Relaxed structures: Ni5Sb2 with Fe on 6 of 20 Ni sites

The cell and atoms relaxed within their starting symmetry. The learned potential PET-MAD chose the sites of any additives.

The crystal (Fe6Ni14Sb8), relaxed in r2SCAN:
28
Lattice="6.9996 0.0654 -0.0905 -2.2165 6.6694 -0.0337 -0.6483 -0.9283 8.2357" pbc="T T T"
Ni 2.286 5.803 0.023
Ni -0.249 5.025 0.068
Sb 4.294 4.155 0.24
Sb 1.384 3.999 1.736
Ni 3.473 2.368 1.905
Ni -1.006 3.04 1.875
Ni 1.027 1.449 2.037
Ni 3.079 -0.179 2.15
Sb 5.582 0.565 2.163
Ni -1.538 5.577 2.192
Sb 4.562 3.911 3.795
Ni 2.461 5.495 3.843
Fe 0.161 4.489 3.961
Fe 2.081 2.98 4.127
Ni 4.102 1.331 4.198
Ni -0.39 2.032 4.227
Sb 1.73 0.358 4.274
Sb 5.814 0.256 5.758
Ni -1.384 5.191 5.988
Ni 1.111 6.016 6.001
Fe 3.1 4.359 6.092
Fe 4.956 2.737 6.226
Sb 0.599 3.394 6.34
Ni 2.66 1.79 6.361
Fe 4.448 0.737 7.98
Ni -0.247 1.597 7.983
Sb 1.819 -0.011 8.097
Fe 4.088 5.797 8.072
